Relaxed structures from a DFT study of interstitial H in amorphous In-Ga-Zn oxide (In:Ga:Zn = 2:2:1)

They can include metastable forms and reference structures, such as a clean host or a free molecule. Learned potentials proposed many of the starting structures, and made any amorphous part.

A periodic cell (Ga28HIn28O98Zn14, charge +1), relaxed in r2SCAN:
169
Lattice="12.8194 0 0 0 12.8194 0 0 0 12.8194" pbc="T T T"
Zn 3.655 11.838 0.108
O 5.139 2.64 0.352
O 10.831 2.19 0.524
Ga 11.999 5.219 0.554
O 0.409 6.626 0.619
O 3.494 9.92 0.673
O 5.351 12.689 0.744
O 10.582 6.434 0.794
O 7.86 7.71 0.886
O 12.235 9.411 0.874
In 1.414 9.859 0.855
O 8.075 4.154 0.979
In 0.304 0.157 1.091
Zn 9.007 9.426 1.054
O 2.483 4.13 1.197
Ga 6.61 11.371 1.187
In 2.462 6.277 1.379
O 11.266 11.921 1.368
In 9.409 0.262 1.592
Ga 11.676 7.762 1.573
O 2.084 11.925 1.592
O 3.18 1.642 1.846
In 8.772 6.002 1.787
O 8.343 11.299 1.913
Ga 5.162 1.398 2.025
O 7.037 1.508 2.084
O 11.938 4.339 2.14
O 4.903 7.632 2.238
O 2.138 8.328 2.231
O 5.805 10.162 2.219
Ga 4.091 9.284 2.328
Ga 11.431 2.573 2.391
Zn 6.682 8.391 2.358
O 10.27 8.798 2.404
O 0.092 1.477 2.609
Ga 3.123 3.495 2.828
Zn 11.345 10.498 2.825
Ga 2.81 0.123 2.949
O 9.867 1.658 2.957
In 7.227 3.315 3.012
O 7.047 5.523 3.232
O 5.008 3.036 3.256
O 3.326 5.492 3.262
O 12.413 7.271 3.276
O 4.593 0.138 3.438
Zn 5.224 6.218 3.513
O 9.758 6.062 3.615
Ga 0.968 8.434 3.696
O 0.314 10.158 3.735
O 7.812 8.85 3.869
Zn 8.242 10.768 3.865
In 11.871 5.253 4.095
O 3.802 10.085 4.051
O 2.484 2.662 4.388
O 11.636 3.001 4.366
In 9.826 8.082 4.36
O 10.126 10.751 4.359
O 8.602 3.715 4.487
O 1.823 12.737 4.452
In 0.466 1.59 4.714
O 6.844 11.774 4.65
Ga 5.043 11.366 4.849
Ga 8.207 5.516 4.89
Ga 2.512 6.085 4.864
In 4.672 1.839 5.019
In 9.837 2.144 5.018
O 0.988 5.112 5.016
O 2.186 7.898 4.972
Ga 0.78 11.351 5.091
O 5.201 7.325 5.171
O 12.207 12.59 5.329
Ga 3.954 8.747 5.42
O 6.766 1.845 5.482
O 9.248 0.297 5.799
O 8.52 7.08 5.792
Ga 10.595 11.834 5.783
Ga 7.361 0.155 5.919
In 6.99 8.527 5.865
O 11.045 5.385 5.989
O 11.112 8.422 5.957
O 4.529 12.761 5.977
O 6.849 4.884 6.117
O 3.553 5.273 6.136
O 5.339 9.892 6.16
In 2.087 3.71 6.312
O 0.269 2.628 6.613
Zn 7.57 3.225 6.646
O 1.392 10.447 6.585
O 8.361 9.885 6.751
O 3.787 2.438 6.861
Zn 11.523 3.788 6.923
O 9.689 2.947 7.005
In 5.316 5.93 6.969
O 3.408 8.356 7.169
Ga 10.038 9.311 7.187
In 11.557 6.814 7.342
O 10.971 10.913 7.352
O 1.813 0.406 7.512
Ga 3.688 0.548 7.469
Ga 1.626 8.716 7.467
O 6.985 12.536 7.645
O 6.402 7.543 7.81
O 0.617 7.323 7.87
Zn 0.331 1.464 8.212
Ga 1.845 11.458 8.173
Zn 7.794 10.887 8.323
O 2.163 4.139 8.355
O 9.965 7.912 8.446
In 4.89 9.01 8.437
O 11.35 0.841 8.546
O 7.313 2.648 8.533
O 3.682 11.729 8.56
O 11.872 4.867 8.653
In 9.629 1.953 8.809
Zn 8.036 7.109 8.831
In 3.925 3.22 8.943
Ga 6.745 0.888 9.034
O 4.687 1.273 8.986
O 5.41 4.787 9.022
O 1.835 9.726 9.031
H 1.268 6.559 9.349
O 6.323 10.13 9.349
In 11.232 11.749 9.311
O 8.54 5.262 9.438
Ga 0.72 4.374 9.458
O 9.3 10.665 9.601
Ga 7.106 4.137 9.684
O 0.697 11.933 9.658
O 8.479 0.582 9.778
O 0.46 2.577 9.887
O 4.127 7.681 9.903
O 1.324 6.016 10.182
Ga 4.258 12.482 10.164
In 10.536 5.245 10.277
In 10.048 8.749 10.528
O 11.823 9.985 10.521
Ga 0.822 10.131 10.513
O 10.097 3.072 10.59
O 6.073 12.807 10.583
O 8.184 7.804 10.686
In 4.185 5.78 10.784
O 11.302 7.083 10.86
O 3.528 3.765 10.952
Zn 1.331 0.223 11.076
Ga 6.05 10.299 11.128
O 4.234 10.841 11.168
O 7.158 3.105 11.285
In 8.879 11.953 11.262
O 10.968 12.499 11.387
O 3.225 0.518 11.524
In 11.965 2.337 11.503
Zn 0.352 7.167 11.477
O 12.042 4.46 11.738
In 3.642 8.661 11.703
O 1.484 8.853 11.689
O 6.155 5.787 11.753
Ga 6.992 7.426 12.006
O 5.742 8.74 12.063
In 6.362 1.223 12.202
O 9.827 10.073 12.296
O 7.247 11.04 12.279
O 0.593 11.405 12.294
O 0.893 1.558 12.448
In 9.024 2.835 12.407
O 3.358 6.718 12.448
Ga 11.51 10.901 12.415
O 8.41 0.803 12.628
In 2.953 2.572 12.621
Zn 6.258 4.197 12.766

A periodic cell (Ga28HIn28O98Zn14, charge +1), relaxed in HSE06:
169
Lattice="12.8194 0 0 0 12.8194 0 0 0 12.8194" pbc="T T T"
Zn 3.664 11.843 0.113
O 5.14 2.644 0.333
O 10.849 2.204 0.508
Ga 11.989 5.238 0.577
O 0.417 6.619 0.622
O 3.488 9.918 0.675
O 5.361 12.693 0.75
O 10.59 6.455 0.83
In 1.417 9.854 0.845
O 7.867 7.699 0.891
O 12.247 9.405 0.889
O 8.107 4.157 0.964
In 0.31 0.158 1.082
Zn 9.037 9.407 1.068
O 2.491 4.127 1.19
Ga 6.625 11.378 1.172
In 2.452 6.27 1.371
O 11.286 11.914 1.367
In 9.454 0.239 1.575
Ga 11.688 7.771 1.604
O 2.08 11.932 1.59
O 3.177 1.646 1.83
In 8.777 5.992 1.782
O 8.351 11.31 1.902
Ga 5.145 1.406 2.024
O 7.009 1.542 2.059
O 11.934 4.337 2.149
O 2.136 8.33 2.222
O 5.817 10.161 2.184
O 4.911 7.644 2.252
Ga 4.105 9.292 2.324
Ga 11.429 2.568 2.385
Zn 6.688 8.397 2.355
O 10.287 8.803 2.439
O 0.079 1.466 2.603
Ga 3.118 3.491 2.823
Ga 2.803 0.135 2.947
O 9.872 1.642 2.935
Zn 11.359 10.502 2.858
In 7.206 3.321 2.996
O 3.313 5.494 3.249
O 7.037 5.504 3.215
O 4.993 3.036 3.265
O 12.44 7.26 3.282
O 4.58 0.166 3.441
Zn 5.212 6.217 3.505
O 9.745 6.048 3.607
Ga 0.988 8.434 3.695
O 0.321 10.149 3.768
O 7.814 8.854 3.876
Zn 8.239 10.774 3.861
In 11.892 5.246 4.092
O 3.832 10.074 4.055
O 2.464 2.658 4.372
O 11.622 2.989 4.36
In 9.799 8.051 4.361
O 10.119 10.802 4.354
O 1.806 12.743 4.438
O 8.581 3.692 4.467
In 0.455 1.59 4.706
O 6.836 11.769 4.668
Ga 8.187 5.493 4.869
Ga 2.517 6.076 4.861
Ga 5.047 11.346 4.891
In 4.672 1.817 5.015
In 9.825 2.142 4.994
O 0.999 5.102 5.011
O 2.209 7.888 4.958
Ga 0.784 11.36 5.107
O 5.205 7.307 5.178
O 12.213 12.594 5.344
Ga 3.963 8.73 5.423
O 6.749 1.829 5.496
O 9.245 0.311 5.79
O 8.492 7.056 5.769
Ga 10.595 11.852 5.787
Ga 7.363 0.152 5.928
O 11.068 8.425 5.943
In 6.987 8.51 5.863
O 11.074 5.403 5.972
O 4.507 12.749 5.983
O 6.853 4.859 6.11
O 3.557 5.268 6.133
O 5.349 9.864 6.159
In 2.097 3.694 6.294
O 0.271 2.634 6.596
Zn 7.574 3.202 6.647
O 1.387 10.468 6.608
O 3.79 2.435 6.843
O 8.338 9.854 6.769
Zn 11.512 3.796 6.908
In 5.329 5.897 6.948
O 9.699 2.921 6.999
O 3.406 8.378 7.173
Ga 10.023 9.316 7.187
In 11.556 6.834 7.321
O 10.941 10.92 7.354
O 1.812 0.421 7.532
Ga 3.685 0.562 7.478
Ga 1.632 8.744 7.486
O 6.999 12.545 7.657
O 6.396 7.504 7.806
O 0.597 7.365 7.858
Zn 0.314 1.473 8.204
Ga 1.847 11.478 8.192
O 2.171 4.131 8.33
Zn 7.771 10.873 8.329
O 9.973 7.911 8.438
O 7.335 2.645 8.54
In 4.904 8.94 8.452
O 11.346 0.821 8.561
O 11.861 4.89 8.633
O 3.669 11.774 8.588
In 9.645 1.944 8.815
Zn 8.046 7.098 8.837
In 3.925 3.233 8.939
Ga 6.754 0.897 9.043
O 4.691 1.303 8.981
O 5.423 4.77 9.028
O 1.846 9.742 9.045
H 1.223 6.583 9.331
O 6.289 10.117 9.347
In 11.226 11.734 9.32
Ga 0.72 4.396 9.405
O 8.545 5.258 9.457
O 9.292 10.657 9.605
Ga 7.119 4.124 9.684
O 0.685 11.926 9.665
O 8.487 0.588 9.787
O 0.436 2.621 9.874
O 4.127 7.662 9.929
O 1.284 6.029 10.151
Ga 4.261 12.51 10.179
In 10.542 5.248 10.262
In 10.042 8.747 10.527
O 11.824 9.969 10.514
Ga 0.818 10.127 10.515
O 6.066 0.036 10.594
O 10.117 3.072 10.586
O 8.178 7.812 10.684
In 4.209 5.773 10.813
O 3.521 3.781 10.943
O 11.273 7.08 10.867
Zn 1.327 0.205 11.089
Ga 6.037 10.302 11.125
O 4.24 10.863 11.183
O 7.185 3.102 11.29
In 8.879 11.949 11.254
O 10.945 12.447 11.391
O 3.216 0.533 11.527
In 12 2.41 11.517
Zn 0.332 7.16 11.479
In 3.643 8.655 11.717
O 1.489 8.854 11.689
O 12.007 4.499 11.759
O 6.157 5.797 11.774
Ga 6.997 7.434 12.008
O 5.741 8.742 12.053
In 6.385 1.227 12.233
O 9.833 10.042 12.3
O 7.243 11.06 12.255
O 0.588 11.393 12.298
O 0.884 1.558 12.439
In 9.046 2.824 12.396
Ga 11.506 10.883 12.415
O 3.365 6.719 12.459
O 8.429 0.803 12.642
In 2.97 2.581 12.613
Zn 6.295 4.193 12.764

A periodic cell (Ga28In28O98Zn14), relaxed in r2SCAN:
168
Lattice="12.8194 0 0 0 12.8194 0 0 0 12.8194" pbc="T T T"
Zn 3.674 11.786 0.102
O 4.982 2.539 0.333
O 10.828 2.098 0.58
O 3.484 9.841 0.583
Ga 11.979 5.177 0.677
O 0.462 6.52 0.725
In 1.413 9.767 0.653
O 10.627 6.473 0.808
O 7.873 7.697 0.843
O 12.257 9.341 0.8
O 5.347 12.642 0.767
Zn 9.031 9.433 1.017
O 8.366 4.137 1.115
In 0.37 0.121 1.18
O 2.514 4.089 1.181
Ga 6.639 11.354 1.176
In 2.541 6.248 1.337
O 11.308 11.876 1.393
In 9.528 0.244 1.546
Ga 11.685 7.778 1.611
O 2.166 11.853 1.624
In 8.819 6.034 1.795
O 3.128 1.608 1.916
O 6.98 1.568 1.933
O 8.366 11.308 1.91
Ga 5.116 1.397 2.025
O 11.902 4.299 2.243
O 4.881 7.618 2.224
O 2.145 8.342 2.188
O 5.792 10.124 2.152
Zn 6.684 8.364 2.322
Ga 4.063 9.27 2.286
O 10.277 8.832 2.413
Ga 11.392 2.529 2.466
O 0.082 1.469 2.67
In 7.264 3.382 2.842
Ga 3.108 3.46 2.835
Zn 11.337 10.52 2.862
Ga 2.843 0.06 2.984
O 9.852 1.581 3.018
O 5.012 3.035 3.24
O 7.045 5.583 3.196
O 3.316 5.483 3.255
O 12.415 7.294 3.304
O 4.631 0.13 3.459
Zn 5.217 6.217 3.51
O 9.79 6.094 3.642
Ga 0.981 8.465 3.651
O 0.299 10.172 3.758
O 7.806 8.86 3.854
Zn 8.261 10.782 3.858
O 3.824 10.091 4.024
In 11.857 5.263 4.163
O 2.484 2.704 4.438
O 8.589 3.748 4.38
In 9.834 8.095 4.385
O 10.13 10.754 4.405
O 11.595 2.989 4.462
O 1.831 12.753 4.465
O 6.87 11.771 4.685
In 0.48 1.627 4.784
Ga 2.498 6.083 4.844
Ga 5.06 11.386 4.841
Ga 8.165 5.513 4.861
In 4.752 1.883 5.028
O 2.166 7.909 4.955
In 9.735 2.179 5.053
O 0.975 5.138 5.093
Ga 0.765 11.39 5.085
O 5.203 7.337 5.158
O 12.205 12.625 5.333
Ga 3.956 8.746 5.38
O 6.823 1.87 5.557
O 9.232 0.311 5.845
O 8.497 7.072 5.783
Ga 10.594 11.884 5.804
In 6.994 8.545 5.857
Ga 7.349 0.155 5.979
O 11.131 8.405 5.989
O 4.618 12.796 5.984
O 6.806 4.876 6.067
O 11.12 5.45 6.084
O 3.53 5.329 6.156
O 5.316 9.898 6.166
In 2.136 3.718 6.384
O 1.401 10.552 6.593
O 0.311 2.672 6.702
Zn 7.509 3.28 6.785
O 8.366 9.898 6.757
O 3.887 2.488 6.865
Zn 11.529 3.792 6.95
O 9.631 3.048 7.017
In 5.322 5.944 6.983
O 3.378 8.351 7.129
Ga 10.056 9.346 7.179
O 11 10.929 7.341
O 1.892 0.49 7.394
Ga 1.674 8.893 7.436
Ga 3.746 0.563 7.464
In 11.572 6.862 7.474
O 6.985 12.578 7.715
O 6.401 7.581 7.799
Ga 1.812 11.604 8.227
Zn 0.322 1.389 8.285
O 0.337 7.978 8.32
Zn 7.819 10.925 8.333
O 11.237 0.892 8.413
In 4.878 9.06 8.395
O 2.295 4.181 8.457
O 9.955 7.958 8.451
O 3.689 11.768 8.569
O 7.264 2.762 8.669
O 11.942 4.958 8.685
In 9.578 2.028 8.823
Zn 8.056 7.145 8.806
In 4.096 3.218 8.928
O 4.72 1.261 9.004
O 5.386 4.88 8.956
O 1.927 9.882 9.038
Ga 6.755 0.953 9.116
O 6.349 10.117 9.326
In 11.282 11.813 9.277
O 8.597 5.298 9.418
O 0.572 12.311 9.444
Ga 0.759 4.354 9.485
O 9.334 10.697 9.589
O 8.489 0.616 9.805
O 3.977 7.709 9.787
O 0.385 2.596 9.9
Ga 7.065 4.359 9.889
Ga 0.59 9.072 9.97
Ga 4.295 12.45 10.193
In 10.55 5.234 10.319
O 11.897 9.971 10.429
In 3.525 5.8 10.493
In 10.076 8.779 10.517
O 10.084 3.074 10.623
O 1.437 5.651 10.562
O 6.085 0.02 10.65
O 8.232 7.836 10.663
O 11.383 7.096 10.797
O 3.816 3.733 11.034
Zn 1.286 0 11.117
Ga 6.118 10.23 11.118
O 4.32 10.789 11.159
In 8.911 11.967 11.249
O 7.109 3.067 11.362
O 11.011 12.492 11.363
O 3.179 0.418 11.524
O 6.421 5.628 11.473
O 1.458 8.587 11.548
In 11.953 2.299 11.552
Zn 0.358 6.848 11.581
In 3.694 8.61 11.65
O 11.903 4.43 11.866
Ga 7.038 7.311 11.933
O 5.785 8.627 11.966
Zn 5.53 4.136 12.235
In 6.416 1.217 12.311
O 9.898 10.084 12.273
O 7.301 10.977 12.279
In 9.003 2.865 12.442
O 3.563 6.635 12.436
Ga 11.593 10.89 12.358
O 0.586 11.452 12.405
O 0.894 1.504 12.462
O 8.47 0.774 12.63
In 2.862 2.457 12.624

A periodic cell (Ga28In28O98Zn14), relaxed in HSE06:
168
Lattice="12.8194 0 0 0 12.8194 0 0 0 12.8194" pbc="T T T"
Zn 3.678 11.796 0.112
O 4.973 2.534 0.313
O 10.844 2.118 0.561
In 1.41 9.756 0.64
O 3.469 9.841 0.584
Ga 11.976 5.194 0.695
O 0.472 6.513 0.725
O 10.637 6.489 0.836
O 7.876 7.68 0.841
O 12.266 9.335 0.815
O 5.358 12.647 0.774
Zn 9.055 9.412 1.03
O 8.393 4.135 1.104
In 0.371 0.119 1.174
O 2.525 4.087 1.18
Ga 6.648 11.356 1.159
In 2.526 6.242 1.348
O 11.317 11.873 1.4
In 9.549 0.227 1.541
Ga 11.692 7.787 1.639
O 2.166 11.872 1.624
In 8.825 6.024 1.786
O 3.129 1.614 1.912
O 6.959 1.598 1.909
O 8.365 11.313 1.902
Ga 5.107 1.404 2.026
O 5.796 10.116 2.111
O 11.907 4.3 2.249
O 4.885 7.626 2.237
O 2.145 8.348 2.185
Zn 6.685 8.367 2.312
Ga 4.069 9.273 2.283
O 10.29 8.835 2.445
Ga 11.394 2.529 2.454
O 0.07 1.458 2.661
In 7.264 3.391 2.812
Ga 3.108 3.456 2.837
Zn 11.345 10.528 2.897
Ga 2.843 0.073 2.987
O 9.858 1.577 2.994
O 7.041 5.565 3.177
O 5.002 3.029 3.253
O 3.309 5.484 3.251
O 12.442 7.286 3.307
O 4.626 0.154 3.467
Zn 5.213 6.214 3.504
O 9.785 6.081 3.631
Ga 0.999 8.469 3.654
O 0.306 10.167 3.787
O 7.806 8.859 3.856
Zn 8.255 10.784 3.856
O 3.854 10.08 4.028
In 11.879 5.261 4.16
O 2.452 2.708 4.424
O 8.572 3.725 4.36
In 9.81 8.066 4.386
O 10.12 10.795 4.407
O 11.588 2.985 4.451
O 1.818 12.761 4.453
O 6.864 11.768 4.704
In 0.471 1.63 4.771
Ga 8.151 5.491 4.837
Ga 2.509 6.078 4.849
O 2.19 7.903 4.945
Ga 5.064 11.369 4.881
In 4.765 1.861 5.029
In 9.736 2.181 5.03
O 0.988 5.137 5.087
Ga 0.77 11.401 5.097
O 5.207 7.318 5.165
O 12.211 12.63 5.343
Ga 3.969 8.73 5.383
O 6.812 1.854 5.579
O 9.236 0.329 5.83
O 8.474 7.048 5.756
Ga 10.596 11.902 5.809
In 6.993 8.525 5.851
Ga 7.361 0.152 5.989
O 11.095 8.409 5.977
O 4.593 12.783 5.993
O 6.819 4.849 6.053
O 11.158 5.476 6.073
O 3.535 5.322 6.16
O 5.33 9.87 6.166
In 2.137 3.707 6.365
O 1.397 10.57 6.608
O 0.307 2.679 6.683
O 3.882 2.486 6.843
Zn 7.525 3.262 6.787
O 8.344 9.865 6.772
Zn 11.522 3.805 6.934
O 9.649 3.024 7.011
In 5.343 5.899 6.964
O 3.378 8.368 7.134
Ga 10.043 9.353 7.177
O 10.969 10.939 7.345
O 1.881 0.507 7.407
Ga 1.685 8.921 7.449
Ga 3.735 0.583 7.473
In 11.579 6.886 7.462
O 7.007 12.583 7.726
O 6.405 7.536 7.79
Ga 1.805 11.627 8.241
Zn 0.3 1.397 8.279
O 0.339 7.998 8.306
Zn 7.796 10.904 8.339
O 11.224 0.879 8.435
O 2.29 4.165 8.436
O 9.969 7.961 8.443
In 4.902 8.968 8.407
O 3.661 11.824 8.602
O 7.314 2.751 8.677
O 11.938 4.981 8.674
In 9.583 2.026 8.837
Zn 8.076 7.131 8.808
In 4.093 3.237 8.916
O 5.429 4.84 8.922
O 4.732 1.297 8.994
O 1.924 9.899 9.046
Ga 6.762 0.96 9.122
O 6.313 10.098 9.321
In 11.273 11.806 9.287
Ga 0.755 4.364 9.449
O 8.611 5.293 9.431
O 0.556 12.309 9.452
O 9.322 10.691 9.596
O 8.491 0.621 9.824
O 3.969 7.683 9.814
O 0.365 2.622 9.894
Ga 7.082 4.347 9.886
Ga 0.589 9.084 9.966
Ga 4.292 12.476 10.211
In 10.558 5.24 10.306
O 11.89 9.962 10.422
O 1.412 5.657 10.538
In 3.476 5.806 10.54
In 10.072 8.779 10.515
O 10.1 3.083 10.628
O 6.072 0.059 10.658
O 8.234 7.838 10.656
O 11.363 7.096 10.802
O 3.802 3.758 11.024
Ga 6.107 10.234 11.113
Zn 1.273 12.817 11.125
O 4.323 10.807 11.176
In 8.91 11.966 11.246
O 7.123 3.064 11.368
O 10.99 12.444 11.37
O 3.166 0.43 11.531
O 6.433 5.625 11.469
O 1.456 8.587 11.537
In 11.983 2.37 11.57
Zn 0.34 6.848 11.583
In 3.698 8.616 11.662
O 11.891 4.469 11.878
Ga 7.043 7.308 11.922
O 5.787 8.623 11.947
Zn 5.528 4.128 12.207
In 6.429 1.222 12.33
O 9.902 10.051 12.28
O 7.296 10.995 12.255
In 9.014 2.854 12.436
Ga 11.585 10.878 12.364
O 0.577 11.444 12.417
O 0.891 1.514 12.463
O 3.537 6.654 12.457
O 8.481 0.774 12.646
In 2.867 2.453 12.634

A periodic cell (Ga28HIn28O98Zn14, charge +1), relaxed in r2SCAN:
169
Lattice="12.8194 0 0 0 12.8194 0 0 0 12.8194" pbc="T T T"
Zn 3.635 11.844 0.106
O 5.226 2.565 0.394
O 10.852 2.249 0.512
Ga 12.059 5.221 0.61
O 3.434 9.906 0.605
O 10.633 6.49 0.749
In 1.372 9.856 0.695
O 5.371 12.656 0.725
O 0.516 6.553 0.809
O 7.828 7.677 0.853
O 12.224 9.392 0.852
O 8.079 4.147 0.973
Zn 8.995 9.416 1.037
In 0.255 0.154 1.125
Ga 6.572 11.289 1.142
O 2.676 4.185 1.183
O 11.158 11.942 1.387
In 2.741 6.345 1.542
Ga 11.701 7.789 1.624
O 2.094 11.928 1.581
In 9.238 0.265 1.7
O 3.213 1.644 1.841
In 8.786 6 1.765
O 8.28 11.228 1.918
Ga 5.229 1.344 2.017
O 7.117 1.405 2.193
O 11.888 4.355 2.178
O 4.764 7.558 2.211
O 2.123 8.4 2.239
O 5.736 10.079 2.156
Zn 6.609 8.322 2.306
Ga 4.002 9.28 2.294
Ga 11.416 2.575 2.392
O 10.253 8.806 2.398
O 0.099 1.512 2.613
Ga 3.188 3.458 2.813
Zn 11.297 10.548 2.821
Ga 2.811 0.126 2.927
O 9.868 1.68 2.976
In 7.275 3.288 2.994
O 5.073 3.005 3.229
O 7.064 5.533 3.207
O 12.382 7.309 3.331
O 4.598 0.11 3.422
O 3.383 5.449 3.379
O 9.778 6.072 3.591
Zn 5.264 6.193 3.561
Ga 0.947 8.481 3.693
O 7.755 8.783 3.829
O 0.26 10.183 3.752
Zn 8.213 10.695 3.868
O 3.795 10.069 4.046
In 11.877 5.261 4.128
O 2.523 2.656 4.377
O 11.639 3.022 4.384
In 9.837 8.087 4.357
O 10.09 10.703 4.389
O 1.814 12.756 4.424
O 8.628 3.738 4.477
O 6.836 11.727 4.649
In 0.462 1.602 4.731
Ga 5.029 11.351 4.841
Ga 8.201 5.525 4.863
Ga 2.5 6.084 4.923
In 4.713 1.828 4.992
In 9.854 2.167 5.049
O 2.13 7.902 4.991
O 0.985 5.107 5.063
Ga 0.758 11.392 5.073
O 5.17 7.319 5.169
O 12.169 12.607 5.278
O 6.805 1.85 5.438
Ga 3.927 8.735 5.41
O 9.239 0.304 5.755
O 8.531 7.074 5.78
In 6.971 8.499 5.843
Ga 10.578 11.842 5.782
Ga 7.358 0.151 5.878
O 11.119 5.44 6.049
O 11.124 8.402 5.975
O 4.596 12.759 5.969
O 6.817 4.887 6.057
O 3.502 5.306 6.23
O 5.304 9.864 6.177
In 2.121 3.647 6.31
O 0.268 2.625 6.632
Zn 7.564 3.244 6.618
O 1.365 10.539 6.591
O 8.34 9.859 6.722
O 3.879 2.451 6.83
Zn 11.571 3.812 6.944
O 9.693 3.025 7.014
In 5.306 5.892 6.993
O 3.344 8.33 7.158
Ga 10.024 9.313 7.164
O 10.956 10.901 7.333
O 1.845 0.475 7.363
Ga 3.702 0.554 7.426
In 11.56 6.869 7.424
Ga 1.64 8.885 7.458
O 7.029 12.559 7.62
O 6.383 7.53 7.774
Ga 1.77 11.596 8.223
O 11.237 0.813 8.349
Zn 0.306 1.402 8.261
O 2.194 4.024 8.344
O 0.286 7.976 8.34
Zn 7.764 10.887 8.272
In 4.879 8.994 8.396
O 7.283 2.657 8.489
O 9.918 7.932 8.459
O 3.639 11.772 8.539
O 11.967 5.044 8.684
In 9.598 1.938 8.776
Zn 7.99 7.093 8.82
In 3.976 3.191 8.935
Ga 6.714 0.89 9.008
O 4.718 1.253 8.964
O 5.404 4.799 8.988
O 1.879 9.873 9.054
O 6.307 10.12 9.302
In 11.287 11.77 9.275
O 8.509 5.259 9.419
Ga 0.82 4.419 9.489
O 0.566 12.31 9.469
O 9.247 10.744 9.566
Ga 7.077 4.125 9.655
O 8.41 0.677 9.844
O 0.329 2.656 9.831
O 4.127 7.677 9.872
Ga 0.521 9.069 9.98
Ga 4.228 12.465 10.147
In 10.504 5.135 10.211
O 1.726 5.675 10.421
O 11.791 9.908 10.404
In 9.859 8.867 10.465
O 10.111 3.045 10.569
O 8.034 7.854 10.644
O 6.053 12.751 10.552
In 3.972 5.741 10.741
O 3.753 3.623 10.994
O 10.919 7.053 10.989
Zn 1.277 0.048 11.13
Ga 6.073 10.298 11.085
O 4.256 10.831 11.14
O 7.163 3.123 11.266
In 8.88 12.007 11.252
O 10.951 12.458 11.33
O 3.196 0.463 11.52
In 12.026 2.406 11.542
O 1.42 8.709 11.56
In 3.632 8.749 11.591
O 11.986 4.536 11.767
O 5.994 5.799 11.78
Zn 1.215 6.749 11.834
H 10.779 6.929 11.961
Ga 6.886 7.402 11.983
In 6.364 1.195 12.128
O 5.706 8.774 12.08
O 7.272 11.019 12.249
O 9.831 10.058 12.276
In 9.033 2.827 12.392
O 3.228 6.814 12.441
Ga 11.505 10.902 12.378
O 0.493 11.484 12.391
O 0.918 1.552 12.453
In 2.974 2.522 12.624
O 8.396 0.813 12.653
Zn 6.205 4.183 12.716
